Relaxed structures: Ge0.875Sn0.125/Si0.21875Ge0.65625Sn0.125 on Ge0.895Sn0.105(001)

Each layer is strained to the substrate's lattice, and an alloy is one quasirandom cell.

Bulk Ge0.875Sn0.125, strained in its (001) plane (28 Ge and 4 Sn atoms), relaxed in r2SCAN+rVV10:
32
Lattice="8.1218 0 0 0 8.1218 0 0 0 11.5696" pbc="T T T"
Ge 0.02 0.002 0.723
Ge 0.034 4.065 0.743
Ge 4.03 4.125 0.845
Ge 4.045 8.057 0.824
Ge 2 4.074 2.192
Ge 6.124 4.089 2.172
Ge 2.001 8.107 2.193
Ge 6.124 8.09 2.17
Ge 1.948 2.044 3.519
Ge 6.179 2.028 3.542
Ge 2.015 6.072 3.616
Ge 6.111 6.09 3.639
Ge 0.035 2.045 5.007
Sn 4.034 2.04 5.021
Ge 0.019 6.075 5.034
Ge 4.044 6.068 5.047
Ge 0.097 8.118 6.38
Ge 0.02 4.065 6.46
Ge 3.946 8.038 6.487
Ge 4.048 4.127 6.565
Sn 6.116 0.053 7.873
Ge 6.128 4.027 7.882
Ge 1.987 8.087 7.948
Ge 2.001 4.09 7.957
Ge 1.949 2.028 9.318
Ge 6.186 2.126 9.387
Ge 2.006 6.089 9.434
Sn 6.094 6.018 9.515
Sn 4.051 2.045 10.859
Ge 0.023 2.051 10.853
Ge 0.098 6.082 10.948
Ge 3.948 6.078 10.962

Bulk Si0.21875Ge0.65625Sn0.125, strained in its (001) plane (21 Ge, 7 Si and 4 Sn atoms), relaxed in r2SCAN+rVV10:
32
Lattice="8.1218 0 0 0 8.1218 0 0 0 11.3799" pbc="T T T"
Ge 8.108 0.002 0.716
Ge 0.018 4.06 0.699
Ge 4.087 0.035 0.904
Ge 4.05 4.028 0.884
Ge 1.984 4.058 2.189
Ge 6.142 4.074 2.168
Ge 1.996 8.121 2.186
Si 6.133 8.108 2.167
Ge 1.924 2.03 3.523
Ge 6.203 1.998 3.494
Ge 2.043 6.086 3.629
Ge 6.086 6.12 3.599
Ge 0.009 1.998 4.979
Sn 4.057 2.054 4.965
Si 4.072 6.066 5.027
Ge 8.116 6.117 5.014
Si 0.008 0.018 6.347
Ge 8.101 4.038 6.358
Ge 4.043 8.035 6.436
Si 4.075 4.147 6.453
Ge 6.153 0.095 7.716
Si 6.099 3.967 7.713
Ge 1.957 0.013 7.791
Ge 2.011 4.054 7.795
Si 6.174 2.059 9.115
Si 1.945 2.028 9.158
Ge 1.93 6.1 9.192
Sn 6.185 6.066 9.158
Sn 4.071 2.025 10.618
Ge 8.113 2.038 10.598
Ge 0.074 6.091 10.733
Sn 3.984 6.1 10.753

A superlattice of the two layers (77 Ge, 9 Si and 10 Sn atoms), relaxed in r2SCAN:
96
Lattice="8.1218 0 0 0 8.1218 0 0 0 34.4243" pbc="T T T"
Ge 8.097 4.103 0.718
Ge 4.093 4.19 0.766
Ge 4.077 7.996 0.801
Ge 8.115 8.079 0.751
Ge 2.015 4.115 2.099
Ge 6.115 4.108 2.193
Ge 2.016 8.066 2.165
Ge 6.116 8.07 2.201
Ge 1.963 2.058 3.438
Ge 6.17 2.029 3.54
Ge 2.024 6.057 3.614
Ge 6.105 6.087 3.676
Sn 4.017 2.044 5.008
Ge 0.055 2.051 4.97
Ge 0.029 6.07 5.042
Ge 4.038 6.061 5.069
Ge 0.107 0.005 6.373
Ge 0.028 4.056 6.461
Ge 3.939 8.045 6.492
Ge 4.045 4.117 6.578
Sn 6.12 0.056 7.878
Ge 6.132 4.021 7.891
Ge 2 4.085 7.971
Ge 1.985 8.09 7.96
Ge 1.948 2.027 9.334
Ge 6.187 2.127 9.409
Ge 2.005 6.086 9.448
Sn 6.096 6.014 9.536
Sn 4.045 2.048 10.879
Ge 0.029 2.052 10.876
Ge 0.107 6.074 10.978
Ge 3.941 6.07 10.992
Ge 0.023 0.004 12.313
Ge 0.052 4.057 12.357
Ge 4.037 8.062 12.415
Ge 4.011 4.115 12.461
Ge 6.122 8.094 13.747
Ge 1.998 0 13.799
Ge 6.124 4.084 13.755
Ge 1.996 4.058 13.863
Ge 6.179 2.025 15.125
Ge 1.938 2.009 15.213
Ge 2.012 6.108 15.243
Ge 6.11 6.091 15.201
Ge 4.076 6.097 16.634
Ge 8.106 6.103 16.628
Sn 4.083 2.017 16.663
Ge 8.095 2.012 16.671
Ge 8.108 4.097 18.037
Ge 4.07 4.158 18.129
Ge 8.078 8.076 18.089
Ge 4.101 8.016 18.157
Ge 2.001 4.115 19.469
Ge 6.118 4.105 19.5
Ge 2.016 8.059 19.486
Si 6.103 8.067 19.511
Ge 1.953 2.032 20.767
Ge 6.166 1.996 20.793
Ge 2.046 6.08 20.986
Ge 6.077 6.114 20.968
Ge 0.019 1.999 22.244
Sn 4.04 2.057 22.291
Si 4.068 6.061 22.387
Ge 8.116 6.116 22.362
Si 0.014 0.033 23.665
Ge 8.105 4.023 23.68
Si 4.072 4.14 23.798
Ge 4.04 8.041 23.776
Ge 6.161 0.103 25.049
Si 6.104 3.961 25.048
Ge 1.953 0.02 25.131
Ge 2.009 4.049 25.137
Si 1.944 2.03 26.503
Si 6.178 2.061 26.457
Ge 1.93 6.102 26.536
Sn 6.188 6.067 26.501
Ge 8.115 2.044 27.942
Sn 4.072 2.027 27.959
Ge 0.078 6.091 28.089
Sn 3.983 6.106 28.111
Ge 8.112 0.016 29.442
Ge 0.025 4.054 29.442
Ge 4.086 0.052 29.644
Ge 4.045 4.02 29.619
Ge 1.988 0.026 30.934
Si 6.145 0.002 30.895
Ge 6.14 4.069 30.902
Ge 1.989 4.042 30.951
Ge 1.92 2.027 32.34
Ge 6.214 1.999 32.25
Ge 2.047 6.1 32.35
Ge 6.087 6.13 32.306
Si 4.082 6.106 33.727
Ge 8.111 6.103 33.717
Sn 4.092 2.021 33.753
Ge 8.101 2.021 33.803
